Relaxed structures from a DFT study of an adlayer of NH on Si-terminated Mo5Si3(110)

They can include metastable forms and reference structures, such as a clean host or a free molecule. Learned potentials proposed many of the starting structures, and made any amorphous part.

A slab (H8Mo30N8Si24), relaxed in rev-vdW-DF2 with the first 21 atoms held:
70
Lattice="10.0396 0 0 -0.743 10.012 0 0 0 22.5" pbc="T T F"
Si 9.141 0.834 6
Si 7.344 2.503 6
Si 5.547 4.172 6
Si 3.75 5.84 6
Si 1.953 7.509 6
Si 0.156 9.178 6
Mo 6.842 0.161 7.01
Mo 1.4 1.508 7.01
Mo 3.248 3.498 7.01
Mo 7.846 4.845 7.01
Mo -0.346 6.835 7.01
Mo 4.251 8.183 7.01
Si 4.121 0.834 7.129
Si 0.527 4.172 7.129
Si 6.973 7.509 7.129
Mo 8.93 2.409 8.058
Mo 5.758 2.597 8.058
Mo 5.335 5.746 8.058
Mo 2.164 5.935 8.058
Mo 1.741 9.083 8.058
Mo 8.61 9.272 8.058
Si 0.762 0.829 9.385
Si 7.481 0.85 9.387
Mo 3.234 1.673 9.415
Si 3.886 4.178 9.373
Si 7.202 4.168 9.384
Mo 7.852 6.698 9.439
Si 0.275 7.524 9.367
Si 3.621 7.504 9.389
Mo 6.09 8.348 9.44
Mo 5.002 0.036 9.49
Mo 1.399 3.35 9.465
Mo -0.368 4.99 9.462
Mo 8.93 2.418 10.832
Mo 5.766 2.626 10.833
Mo 5.3 5.763 10.809
Mo 2.128 5.896 10.764
Mo 1.735 9.069 10.778
Mo 8.614 9.288 10.835
Mo 1.501 1.52 11.747
Mo 3.241 3.462 11.745
Mo 7.842 4.948 11.744
Mo -0.384 6.829 11.735
Mo 6.795 0.114 11.764
Si 6.966 7.534 11.824
Mo 4.289 8.204 11.769
Si 4.072 0.9 11.883
Si 0.504 4.164 11.952
Si 3.716 5.934 12.743
Si 2.054 7.489 12.69
Si 9.174 0.86 12.756
Si 7.355 2.518 12.757
Si 5.532 4.202 12.763
Si 0.195 9.162 12.753
N 1.58 3.21 12.996
N 9.511 5.17 12.996
N 4.353 9.918 13
N 0.57 0.554 13.746
N 7.727 1.089 13.742
N 6.964 3.935 13.746
N 0.656 7.778 13.744
N 4.112 4.528 13.755
H 1.603 3.208 14.018
H 9.507 5.193 14.018
H 4.334 9.957 14.022
H 7.398 0.707 14.632
H 0.93 0.902 14.636
H 7.293 4.319 14.634
H 3.798 4.196 14.669
H 0.357 7.424 14.655

A slab (H10Mo30N10Si24), relaxed in rev-vdW-DF2 with the first 21 atoms held:
74
Lattice="10.0396 0 0 -0.743 10.012 0 0 0 22.5" pbc="T T F"
Si 9.141 0.834 6
Si 7.344 2.503 6
Si 5.547 4.172 6
Si 3.75 5.84 6
Si 1.953 7.509 6
Si 0.156 9.178 6
Mo 6.842 0.161 7.01
Mo 1.4 1.508 7.01
Mo 3.248 3.498 7.01
Mo 7.846 4.845 7.01
Mo -0.346 6.835 7.01
Mo 4.251 8.183 7.01
Si 4.121 0.834 7.129
Si 0.527 4.172 7.129
Si 6.973 7.509 7.129
Mo 8.93 2.409 8.058
Mo 5.758 2.597 8.058
Mo 5.335 5.746 8.058
Mo 2.164 5.935 8.058
Mo 1.741 9.083 8.058
Mo 8.61 9.272 8.058
Si 0.768 0.826 9.368
Si 7.471 0.838 9.407
Mo 3.234 1.658 9.405
Si 3.881 4.179 9.367
Si 7.213 4.164 9.367
Mo 7.86 6.684 9.405
Si 0.286 7.516 9.367
Si 3.623 7.505 9.407
Mo 5.001 0.017 9.512
Mo 1.41 3.351 9.465
Mo -0.356 4.991 9.465
Mo 6.092 8.326 9.512
Mo 8.937 2.417 10.819
Mo 5.783 2.619 10.804
Mo 5.31 5.724 10.804
Mo 2.155 5.925 10.819
Mo 1.721 9.056 10.805
Mo 8.629 9.298 10.804
Mo 1.468 1.516 11.728
Mo 3.243 3.428 11.728
Mo 7.849 4.913 11.728
Mo -0.416 6.825 11.728
Mo 6.801 0.117 11.835
Si 4.013 0.933 11.844
Si 7.08 7.408 11.844
Mo 4.291 8.225 11.836
Si 0.526 4.171 11.944
Si 9.162 0.858 12.743
Si 7.365 2.525 12.743
Si 5.546 4.17 12.748
Si 3.727 5.816 12.743
Si 1.929 7.484 12.743
Si 0.154 9.177 12.748
N 4.993 0.024 12.984
N 1.577 3.196 12.984
N 9.515 5.147 12.984
N 6.1 8.319 12.984
N 0.556 0.571 13.74
N 6.973 3.933 13.74
N 4.118 4.407 13.739
N 0.495 7.77 13.739
N 7.736 1.123 13.754
N 3.355 7.217 13.755
H 4.973 0.045 14.007
H 1.596 3.178 14.005
H 9.496 5.165 14.006
H 6.122 8.3 14.007
H 0.906 0.921 14.634
H 3.794 4.03 14.632
H 7.297 4.308 14.634
H 0.143 7.418 14.631
H 7.407 0.767 14.654
H 3.683 7.571 14.656

A slab (H10Mo30N10Si24), relaxed in rev-vdW-DF2 with the first 21 atoms held:
74
Lattice="10.0396 0 0 -0.743 10.012 0 0 0 22.5" pbc="T T F"
Si 9.141 0.834 6
Si 7.344 2.503 6
Si 5.547 4.172 6
Si 3.75 5.84 6
Si 1.953 7.509 6
Si 0.156 9.178 6
Mo 6.842 0.161 7.01
Mo 1.4 1.508 7.01
Mo 3.248 3.498 7.01
Mo 7.846 4.845 7.01
Mo -0.346 6.835 7.01
Mo 4.251 8.183 7.01
Si 4.121 0.834 7.129
Si 0.527 4.172 7.129
Si 6.973 7.509 7.129
Mo 8.93 2.409 8.058
Mo 5.758 2.597 8.058
Mo 5.335 5.746 8.058
Mo 2.164 5.935 8.058
Mo 1.741 9.083 8.058
Mo 8.61 9.272 8.058
Si 0.759 0.824 9.376
Si 7.457 0.841 9.4
Mo 3.216 1.676 9.411
Si 3.884 4.188 9.376
Si 7.209 4.169 9.365
Mo -0.371 5.006 9.399
Si 0.281 7.52 9.365
Si 3.619 7.52 9.4
Mo 4.984 0.033 9.502
Mo 1.394 3.368 9.466
Mo 7.845 6.699 9.478
Mo 6.076 8.342 9.505
Mo 8.908 2.392 10.806
Mo 5.758 2.645 10.799
Mo 5.337 5.761 10.823
Mo 2.18 5.959 10.805
Mo 1.694 9.081 10.799
Mo 8.594 9.27 10.823
Mo 1.434 1.564 11.745
Mo 3.196 3.462 11.745
Mo 7.928 4.84 11.729
Mo -0.334 6.754 11.729
Mo 6.769 0.153 11.821
Si 3.968 0.976 11.835
Mo 4.255 8.257 11.822
Si 0.456 4.238 11.852
Si 7.026 7.46 11.94
Si 9.154 0.829 12.746
Si 7.337 2.493 12.742
Si 5.572 4.196 12.744
Si 3.757 5.829 12.746
Si 1.962 7.518 12.742
Si 0.133 9.152 12.744
N 4.949 0.067 12.963
N 1.485 3.283 12.967
N 8.072 6.489 12.995
N 6.017 8.397 13.002
N 0.561 0.563 13.735
N 7.004 3.902 13.736
N 4.129 4.406 13.735
N 0.532 7.746 13.736
N 7.735 1.109 13.758
N 3.373 7.224 13.757
H 4.931 0.087 13.987
H 1.464 3.303 13.99
H 8.09 6.471 14.016
H 6.003 8.409 14.024
H 0.915 0.914 14.627
H 3.805 4.029 14.628
H 7.363 4.245 14.629
H 0.218 7.364 14.63
H 7.402 0.753 14.656
H 3.704 7.581 14.655

A slab (H12Mo30N12Si24), relaxed in rev-vdW-DF2 with the first 21 atoms held:
78
Lattice="10.0396 0 0 -0.743 10.012 0 0 0 22.5" pbc="T T F"
Si 9.141 0.834 6
Si 7.344 2.503 6
Si 5.547 4.172 6
Si 3.75 5.84 6
Si 1.953 7.509 6
Si 0.156 9.178 6
Mo 6.842 0.161 7.01
Mo 1.4 1.508 7.01
Mo 3.248 3.498 7.01
Mo 7.846 4.845 7.01
Mo -0.346 6.835 7.01
Mo 4.251 8.183 7.01
Si 4.121 0.834 7.129
Si 0.527 4.172 7.129
Si 6.973 7.509 7.129
Mo 8.93 2.409 8.058
Mo 5.758 2.597 8.058
Mo 5.335 5.746 8.058
Mo 2.164 5.935 8.058
Mo 1.741 9.083 8.058
Mo 8.61 9.272 8.058
Si 0.729 0.816 9.443
Si 7.55 0.845 9.401
Si 7.268 4.15 9.373
Si 3.86 4.152 9.364
Mo -0.355 5.023 9.405
Mo 7.847 6.714 9.426
Si 3.613 7.537 9.37
Si 0.247 7.554 9.372
Mo 6.076 8.353 9.386
Mo 5.018 0.053 9.466
Mo 3.206 1.652 9.471
Mo 1.366 3.342 9.488
Mo 5.78 2.594 10.72
Mo 5.337 5.626 10.79
Mo 2.217 5.957 10.774
Mo 1.75 9.03 10.79
Mo 8.611 9.39 10.941
Mo 8.905 2.436 10.957
Mo 6.74 0.361 11.743
Mo 7.867 4.969 11.734
Mo -0.315 6.837 11.71
Si 6.855 7.515 11.736
Mo 4.408 8.083 11.702
Mo 1.425 1.528 11.831
Mo 3.193 3.464 11.751
Si 0.415 4.338 11.842
Si 4.091 0.58 11.898
Si 3.801 5.755 12.722
Si 2.059 7.462 12.739
Si 5.623 4.039 12.788
Si 0.291 9.116 12.753
N 3.255 1.71 12.915
N 1.417 3.388 12.935
N 7.989 6.744 12.867
N 6.259 2.184 13.018
N 4.49 9.732 12.989
N 7.56 9.73 13.028
Si 9.333 1.086 13.228
Si 7.856 2.915 13.292
N 4.162 4.326 13.708
N 3.484 7.148 13.741
N 0.612 7.654 13.72
H 7.451 8.988 13.728
N 0.823 0.46 13.819
H 5.665 1.817 13.775
N 7.049 4.383 13.804
H 3.214 1.735 13.937
H 7.962 6.77 13.89
H 1.373 3.393 13.959
H 4.504 9.693 14.014
N 8.839 2.205 14.501
H 7.249 5.128 14.463
H 3.801 4.006 14.61
H 0.301 7.272 14.617
H 3.839 7.46 14.646
H 1.319 0.745 14.662
H 8.52 1.929 15.432

A slab (H12Mo30N12Si24), relaxed in rev-vdW-DF2 with the first 21 atoms held:
78
Lattice="10.0396 0 0 -0.743 10.012 0 0 0 22.5" pbc="T T F"
Si 9.141 0.834 6
Si 7.344 2.503 6
Si 5.547 4.172 6
Si 3.75 5.84 6
Si 1.953 7.509 6
Si 0.156 9.178 6
Mo 6.842 0.161 7.01
Mo 1.4 1.508 7.01
Mo 3.248 3.498 7.01
Mo 7.846 4.845 7.01
Mo -0.346 6.835 7.01
Mo 4.251 8.183 7.01
Si 4.121 0.834 7.129
Si 0.527 4.172 7.129
Si 6.973 7.509 7.129
Mo 8.93 2.409 8.058
Mo 5.758 2.597 8.058
Mo 5.335 5.746 8.058
Mo 2.164 5.935 8.058
Mo 1.741 9.083 8.058
Mo 8.61 9.272 8.058
Si 0.779 0.832 9.363
Si 7.441 0.876 9.399
Mo 3.24 1.705 9.38
Mo 1.407 3.373 9.434
Si 3.928 4.207 9.363
Si 7.215 4.165 9.417
Si 0.276 7.476 9.369
Si 3.631 7.489 9.407
Mo 4.99 0.02 9.45
Mo -0.361 4.988 9.48
Mo 7.836 6.688 9.482
Mo 6.081 8.342 9.498
Mo 8.972 2.386 10.809
Mo 2.244 5.923 10.848
Mo 1.639 9.034 10.752
Mo 8.592 9.297 10.792
Mo 5.859 2.675 10.869
Mo 5.348 5.715 10.878
Si 3.902 0.838 11.689
Mo 1.48 1.527 11.741
Mo 3.297 3.511 11.678
Mo 6.766 0.15 11.806
Mo 7.904 4.85 11.824
Mo -0.366 6.792 11.773
Mo 4.206 8.274 11.804
Si 0.7 4.064 11.91
Si 6.916 7.518 11.896
Si 9.159 0.82 12.739
Si 1.887 7.509 12.711
Si 0.115 9.174 12.721
Si 7.458 2.507 12.75
N 4.919 0.13 12.899
N 4.874 2.954 12.943
N -0.316 5.008 12.931
Si 3.851 5.955 12.937
N 1.755 3.145 13.032
N 7.951 6.626 12.963
N 5.936 8.444 12.996
Si 5.693 4.455 13.171
H 4.811 2.207 13.639
N 0.568 0.582 13.723
N 7.718 1.063 13.733
N 3.283 7.462 13.718
N 0.463 7.778 13.719
N 7.234 3.885 13.806
H 4.815 0.033 13.912
H -0.306 5.05 13.953
H 7.947 6.634 13.986
H 5.915 8.387 14.017
H 1.753 3.137 14.055
N 4.856 5.431 14.318
H 7.381 0.718 14.633
H 0.913 0.911 14.626
H 7.763 4.188 14.622
H 0.136 7.425 14.62
H 3.571 7.85 14.617
H 4.492 5.077 15.206

A slab (H12Mo30N12Si24), relaxed in rev-vdW-DF2 with the first 21 atoms held:
78
Lattice="10.0396 0 0 -0.743 10.012 0 0 0 22.5" pbc="T T F"
Si 9.141 0.834 6
Si 7.344 2.503 6
Si 5.547 4.172 6
Si 3.75 5.84 6
Si 1.953 7.509 6
Si 0.156 9.178 6
Mo 6.842 0.161 7.01
Mo 1.4 1.508 7.01
Mo 3.248 3.498 7.01
Mo 7.846 4.845 7.01
Mo -0.346 6.835 7.01
Mo 4.251 8.183 7.01
Si 4.121 0.834 7.129
Si 0.527 4.172 7.129
Si 6.973 7.509 7.129
Mo 8.93 2.409 8.058
Mo 5.758 2.597 8.058
Mo 5.335 5.746 8.058
Mo 2.164 5.935 8.058
Mo 1.741 9.083 8.058
Mo 8.61 9.272 8.058
Si 3.633 7.519 9.344
Mo 5.047 0.04 9.355
Si 0.745 0.844 9.43
Si 7.513 0.882 9.446
Mo 3.24 1.649 9.445
Si 3.904 4.13 9.382
Si 7.231 4.143 9.43
Mo 7.85 6.691 9.444
Si 0.236 7.536 9.382
Mo 6.111 8.373 9.355
Mo 1.414 3.356 9.504
Mo -0.354 4.996 9.503
Mo 5.257 5.748 10.752
Mo 2.169 5.939 10.792
Mo 1.748 9.006 10.752
Mo 8.962 2.443 10.936
Mo 5.86 2.664 10.913
Mo 8.667 9.377 10.912
Mo 4.368 8.307 11.641
Si 4.168 0.658 11.693
Si 6.795 7.54 11.694
Mo 6.787 0.099 11.787
Mo 1.537 1.503 11.817
Mo 3.283 3.464 11.799
Mo 7.832 4.981 11.816
Mo -0.382 6.868 11.798
Si 0.546 4.189 11.923
Si 5.535 4.308 12.732
Si 3.755 5.909 12.719
Si 2.021 7.519 12.718
Si 0.292 9.174 12.732
N 3.402 1.632 12.908
N 7.823 6.85 12.909
N 6.322 1.731 13.003
N 1.571 3.267 12.988
N 9.589 5.145 12.986
N 7.705 9.769 13.005
Si 9.401 1.193 13.201
Si 7.683 2.787 13.2
H 5.549 1.677 13.672
N 4.081 4.501 13.722
N 3.506 7.38 13.672
N 0.592 7.739 13.721
H 7.708 8.995 13.675
N 0.875 0.527 13.798
N 6.907 4.248 13.797
H 3.344 1.541 13.926
H 7.737 6.783 13.926
H 1.534 3.248 14.01
H 9.572 5.109 14.008
N 8.825 2.296 14.43
H 1.405 0.797 14.624
H 3.761 4.158 14.629
H 7.138 4.793 14.626
H 0.274 7.394 14.629
H 3.84 7.739 14.566
H 8.525 1.974 15.355

A slab (H12Mo30N12Si24), relaxed in rev-vdW-DF2 with the first 21 atoms held:
78
Lattice="10.0396 0 0 -0.743 10.012 0 0 0 22.5" pbc="T T F"
Si 9.141 0.834 6
Si 7.344 2.503 6
Si 5.547 4.172 6
Si 3.75 5.84 6
Si 1.953 7.509 6
Si 0.156 9.178 6
Mo 6.842 0.161 7.01
Mo 1.4 1.508 7.01
Mo 3.248 3.498 7.01
Mo 7.846 4.845 7.01
Mo -0.346 6.835 7.01
Mo 4.251 8.183 7.01
Si 4.121 0.834 7.129
Si 0.527 4.172 7.129
Si 6.973 7.509 7.129
Mo 8.93 2.409 8.058
Mo 5.758 2.597 8.058
Mo 5.335 5.746 8.058
Mo 2.164 5.935 8.058
Mo 1.741 9.083 8.058
Mo 8.61 9.272 8.058
Si 0.77 0.858 9.392
Si 7.49 0.884 9.417
Si 3.895 4.145 9.384
Si 7.212 4.149 9.427
Si 0.258 7.523 9.377
Si 3.611 7.521 9.352
Mo 6.078 8.355 9.36
Mo 5.02 0.045 9.473
Mo 3.229 1.654 9.466
Mo 1.406 3.365 9.479
Mo -0.369 4.995 9.492
Mo 7.838 6.704 9.459
Mo 5.285 5.729 10.774
Mo 2.168 5.94 10.783
Mo 1.739 9.019 10.776
Mo 8.646 9.389 10.775
Mo 8.914 2.442 10.881
Mo 5.771 2.66 10.882
Si 6.846 7.703 11.741
Mo 4.343 8.133 11.698
Mo 6.907 0.193 11.807
Mo 1.41 1.495 11.805
Mo 3.203 3.426 11.792
Mo 7.821 5.004 11.817
Mo -0.402 6.873 11.78
Si 4.151 0.615 11.866
Si 0.504 4.188 11.896
Si 5.538 4.249 12.749
Si 3.701 5.793 12.724
Si 1.996 7.494 12.723
Si 0.195 9.138 12.696
N 3.249 1.63 12.925
N 6.346 1.957 12.896
N 7.817 6.856 12.899
Si 9.121 0.901 13.008
N 1.481 3.249 12.978
N 9.58 5.156 12.98
N 4.513 9.732 12.976
Si 7.785 2.861 13.212
H 5.658 1.781 13.637
N 0.658 0.478 13.717
N 4.082 4.388 13.724
N 3.435 7.213 13.718
N 0.576 7.743 13.719
N 6.935 4.29 13.81
H 3.192 1.626 13.947
H 7.786 6.921 13.92
H 1.412 3.209 13.998
H 9.601 5.158 14.003
H 4.458 9.675 13.996
N 8.748 2.075 14.384
H 7.153 4.957 14.546
H 1.012 0.802 14.618
H 3.766 4.042 14.631
H 0.238 7.396 14.618
H 3.787 7.535 14.621
H 8.317 1.748 15.254

A slab (H14Mo30N14Si24), relaxed in rev-vdW-DF2 with the first 21 atoms held:
82
Lattice="10.0396 0 0 -0.743 10.012 0 0 0 22.5" pbc="T T F"
Si 9.141 0.834 6
Si 7.344 2.503 6
Si 5.547 4.172 6
Si 3.75 5.84 6
Si 1.953 7.509 6
Si 0.156 9.178 6
Mo 6.842 0.161 7.01
Mo 1.4 1.508 7.01
Mo 3.248 3.498 7.01
Mo 7.846 4.845 7.01
Mo -0.346 6.835 7.01
Mo 4.251 8.183 7.01
Si 4.121 0.834 7.129
Si 0.527 4.172 7.129
Si 6.973 7.509 7.129
Mo 8.93 2.409 8.058
Mo 5.758 2.597 8.058
Mo 5.335 5.746 8.058
Mo 2.164 5.935 8.058
Mo 1.741 9.083 8.058
Mo 8.61 9.272 8.058
Mo 9.656 5.016 9.341
Si 7.471 0.845 9.374
Si 0.794 0.877 9.386
Mo 1.391 3.37 9.414
Si 7.232 4.096 9.449
Si 3.833 4.15 9.386
Mo 7.855 6.689 9.449
Si 0.357 7.501 9.448
Si 3.616 7.505 9.374
Mo 6.077 8.341 9.357
Mo 4.998 0.02 9.471
Mo 3.232 1.661 9.484
Mo 5.336 5.648 10.634
Mo 8.708 9.28 10.632
Mo 8.795 2.333 10.865
Mo 5.75 2.544 10.927
Mo 2.229 6.074 10.862
Mo 1.795 9.097 10.927
Si 0.316 4.369 11.596
Si 6.971 7.511 11.739
Mo 4.425 8.086 11.694
Mo 6.208 10.007 11.695
Mo 1.307 1.607 11.768
Mo 3.142 3.586 11.768
Si 4.167 0.793 11.937
Mo 7.72 4.857 11.86
Mo -0.366 6.961 11.858
N 1.245 3.505 12.781
Si 9.303 0.102 12.944
N 3.096 1.787 12.944
Si 4.499 5.735 12.948
N 4.514 9.792 12.912
N 8.396 3.173 13.023
N 1.364 6.412 13.021
N 7.973 6.581 12.959
Si 7.139 2.007 13.195
Si 2.434 7.752 13.194
Si 5.238 3.414 13.287
Si 0.889 9.543 13.286
N 6.103 4.988 13.406
N -0.618 8.566 13.401
H 9.205 3.214 13.647
H 1.384 5.601 13.644
N 7.854 0.492 13.8
N 0.619 0.931 13.758
H 1.228 3.522 13.807
N 3.766 4.321 13.757
N 3.996 7.15 13.803
H 4.467 9.836 13.935
H 3.093 1.789 13.972
H 7.854 6.692 13.975
H 9.261 8.187 14.348
N 5.913 2.326 14.444
H 6.471 5.172 14.354
N 2.023 8.951 14.442
H 0.67 1.642 14.487
H 3.066 4.221 14.49
H 4.496 7.621 14.557
H 6.682 9.972 14.558
H 6.158 2.618 15.395
H 1.752 8.684 15.393

A slab (H14Mo30N14Si24), relaxed in rev-vdW-DF2 with the first 21 atoms held:
82
Lattice="10.0396 0 0 -0.743 10.012 0 0 0 22.5" pbc="T T F"
Si 9.141 0.834 6
Si 7.344 2.503 6
Si 5.547 4.172 6
Si 3.75 5.84 6
Si 1.953 7.509 6
Si 0.156 9.178 6
Mo 6.842 0.161 7.01
Mo 1.4 1.508 7.01
Mo 3.248 3.498 7.01
Mo 7.846 4.845 7.01
Mo -0.346 6.835 7.01
Mo 4.251 8.183 7.01
Si 4.121 0.834 7.129
Si 0.527 4.172 7.129
Si 6.973 7.509 7.129
Mo 8.93 2.409 8.058
Mo 5.758 2.597 8.058
Mo 5.335 5.746 8.058
Mo 2.164 5.935 8.058
Mo 1.741 9.083 8.058
Mo 8.61 9.272 8.058
Mo 9.649 5.024 9.337
Si 7.473 0.839 9.402
Si 0.778 0.851 9.371
Mo 3.221 1.67 9.424
Mo 1.391 3.369 9.365
Si 7.224 4.1 9.392
Si 3.857 4.167 9.371
Mo 7.851 6.693 9.41
Si 0.351 7.51 9.392
Si 3.622 7.503 9.403
Mo 4.987 0.031 9.489
Mo 6.08 8.338 9.458
Mo 5.392 5.654 10.705
Mo 8.704 9.223 10.706
Mo 8.808 2.302 10.907
Mo 5.769 2.576 10.924
Mo 2.26 6.063 10.907
Mo 1.763 9.074 10.924
Si 0.401 4.288 11.539
Mo 1.339 1.587 11.703
Mo 3.164 3.553 11.703
Mo 7.759 4.837 11.746
Mo -0.345 6.922 11.746
Mo 6.863 0.102 11.777
Si 7.111 7.38 11.816
Mo 4.312 8.167 11.776
Si 3.966 0.978 11.861
N 1.329 3.427 12.739
Si 9.297 0.56 12.817
Si 4.036 5.705 12.816
N 6.109 8.31 12.87
N 4.282 10.007 12.896
N 8.443 3.314 13.042
N 5.857 5.157 13.034
N 1.226 6.353 13.041
N 8.157 6.409 13.013
N 9.235 8.796 13.034
Si 7.142 2.202 13.209
Si 2.238 7.733 13.208
Si 5.198 3.514 13.267
Si 0.785 9.574 13.268
H 9.201 3.399 13.725
H 1.197 5.592 13.725
N 7.872 0.706 13.782
N 0.695 1.01 13.802
H 1.27 3.484 13.76
N 3.692 4.238 13.801
H 6.223 5.715 13.82
N 3.783 7.116 13.782
H 8.705 8.39 13.819
H 4.994 0.023 13.921
H 6.096 8.322 13.892
H 8.199 6.37 14.043
H 0.904 1.722 14.497
N 5.977 2.581 14.477
H 2.998 3.978 14.498
N 1.773 8.865 14.477
H 7.577 0.214 14.626
H 4.252 7.448 14.625
H 6.208 2.916 15.415
H 1.456 8.61 15.415

A slab (H14Mo30N14Si24), relaxed in rev-vdW-DF2 with the first 21 atoms held:
82
Lattice="10.0396 0 0 -0.743 10.012 0 0 0 22.5" pbc="T T F"
Si 9.141 0.834 6
Si 7.344 2.503 6
Si 5.547 4.172 6
Si 3.75 5.84 6
Si 1.953 7.509 6
Si 0.156 9.178 6
Mo 6.842 0.161 7.01
Mo 1.4 1.508 7.01
Mo 3.248 3.498 7.01
Mo 7.846 4.845 7.01
Mo -0.346 6.835 7.01
Mo 4.251 8.183 7.01
Si 4.121 0.834 7.129
Si 0.527 4.172 7.129
Si 6.973 7.509 7.129
Mo 8.93 2.409 8.058
Mo 5.758 2.597 8.058
Mo 5.335 5.746 8.058
Mo 2.164 5.935 8.058
Mo 1.741 9.083 8.058
Mo 8.61 9.272 8.058
Mo 9.646 5.027 9.322
Si 0.751 0.828 9.413
Si 7.467 0.817 9.368
Mo 1.407 3.354 9.399
Si 3.879 4.197 9.413
Si 7.14 4.191 9.439
Mo 7.862 6.683 9.418
Si 3.643 7.511 9.368
Si 0.254 7.588 9.439
Mo 6.078 8.34 9.366
Mo 4.996 0.023 9.451
Mo 3.231 1.661 9.474
Mo 8.79 2.44 10.698
Mo 2.122 6.072 10.697
Mo 5.73 2.588 10.929
Mo 1.749 9.112 10.929
Mo 5.27 5.635 10.952
Mo 8.715 9.347 10.952
Si 0.44 4.253 11.549
Si 6.93 7.548 11.598
Mo 6.9 0.056 11.711
Mo 4.36 8.133 11.71
Mo 1.342 1.606 11.772
Mo 3.146 3.549 11.772
Si 4.147 0.811 11.901
Mo 7.937 4.816 11.866
Mo -0.31 6.747 11.866
Si 9.085 1.131 12.842
N 1.289 3.464 12.816
Si 3.449 5.874 12.841
N 3.109 1.774 12.928
N 4.467 9.835 12.932
N 6.227 5.226 13.021
N 9.194 8.422 13.02
N 8.385 2.889 13.085
N 1.645 6.442 13.085
Si 5.252 3.824 13.221
Si 0.481 9.498 13.221
Si 6.814 2.077 13.279
Si 2.339 8.069 13.278
N 8.996 5.63 13.452
H 6.278 5.988 13.706
H 8.439 8.314 13.707
N 7.677 0.6 13.774
N 0.476 0.971 13.802
H 8.898 3.406 13.819
H 1.186 3.56 13.828
N 3.715 4.46 13.802
H 1.168 5.893 13.82
N 3.876 7.318 13.773
H 3.135 1.75 13.951
H 4.438 9.862 13.957
H 8.425 6.16 14.138
H 4.624 7.542 14.424
H 6.766 9.849 14.424
N 5.752 2.697 14.476
N 1.642 9.083 14.476
H 0.801 1.521 14.596
H 3.191 4.095 14.596
H 6.01 2.938 15.436
H 1.422 8.809 15.436

A slab (H14Mo30N14Si24), relaxed in rev-vdW-DF2 with the first 21 atoms held:
82
Lattice="10.0396 0 0 -0.743 10.012 0 0 0 22.5" pbc="T T F"
Si 9.141 0.834 6
Si 7.344 2.503 6
Si 5.547 4.172 6
Si 3.75 5.84 6
Si 1.953 7.509 6
Si 0.156 9.178 6
Mo 6.842 0.161 7.01
Mo 1.4 1.508 7.01
Mo 3.248 3.498 7.01
Mo 7.846 4.845 7.01
Mo -0.346 6.835 7.01
Mo 4.251 8.183 7.01
Si 4.121 0.834 7.129
Si 0.527 4.172 7.129
Si 6.973 7.509 7.129
Mo 8.93 2.409 8.058
Mo 5.758 2.597 8.058
Mo 5.335 5.746 8.058
Mo 2.164 5.935 8.058
Mo 1.741 9.083 8.058
Mo 8.61 9.272 8.058
Mo 9.663 5.036 9.344
Si 0.744 0.848 9.389
Si 7.485 0.834 9.402
Mo 1.385 3.345 9.405
Si 7.214 4.106 9.404
Si 3.861 4.151 9.401
Mo 7.831 6.689 9.429
Si 0.308 7.536 9.351
Si 3.644 7.504 9.384
Mo 5.004 0.033 9.461
Mo 3.215 1.645 9.492
Mo 6.098 8.344 9.46
Mo 5.394 5.693 10.695
Mo 8.745 9.241 10.8
Mo 8.743 2.36 10.889
Mo 5.727 2.582 10.938
Mo 2.335 5.998 10.872
Mo 1.755 8.999 10.854
Si 0.353 4.248 11.566
Mo -0.225 6.781 11.663
Mo 6.852 0.081 11.776
Mo 1.319 1.541 11.774
Mo 3.078 3.501 11.78
Mo 7.729 4.91 11.769
Mo 4.298 8.158 11.766
Si 4.046 0.809 11.89
Si 7.319 7.494 11.885
Si 9.112 0.69 12.701
N 1.204 3.412 12.814
Si 4.002 5.807 12.823
N 6.111 8.248 12.847
N 1.358 6.233 12.938
Si 0.317 9.239 12.923
N 4.349 9.909 12.935
N 3.036 1.749 12.97
N 8.356 3.343 13.041
N 5.832 5.239 13.013
N 8.263 6.469 13.049
Si 7.032 2.25 13.212
Si 2.153 7.741 13.161
Si 5.155 3.612 13.271
H 1.325 5.482 13.629
N 0.485 0.737 13.693
H 9.115 3.425 13.724
N 7.743 0.757 13.769
H 1.165 3.396 13.837
N 3.654 4.371 13.798
H 6.187 5.826 13.782
N 3.72 7.223 13.791
H 6.113 8.317 13.868
H 3.024 1.672 13.991
H 4.343 9.954 13.958
H 8.309 6.482 14.075
N 1.32 8.721 14.306
N 5.882 2.654 14.489
H 2.952 4.142 14.496
H 7.496 0.221 14.6
H 0.768 1.125 14.593
H 4.218 7.598 14.597
H 0.966 8.388 15.206
H 6.109 2.953 15.439
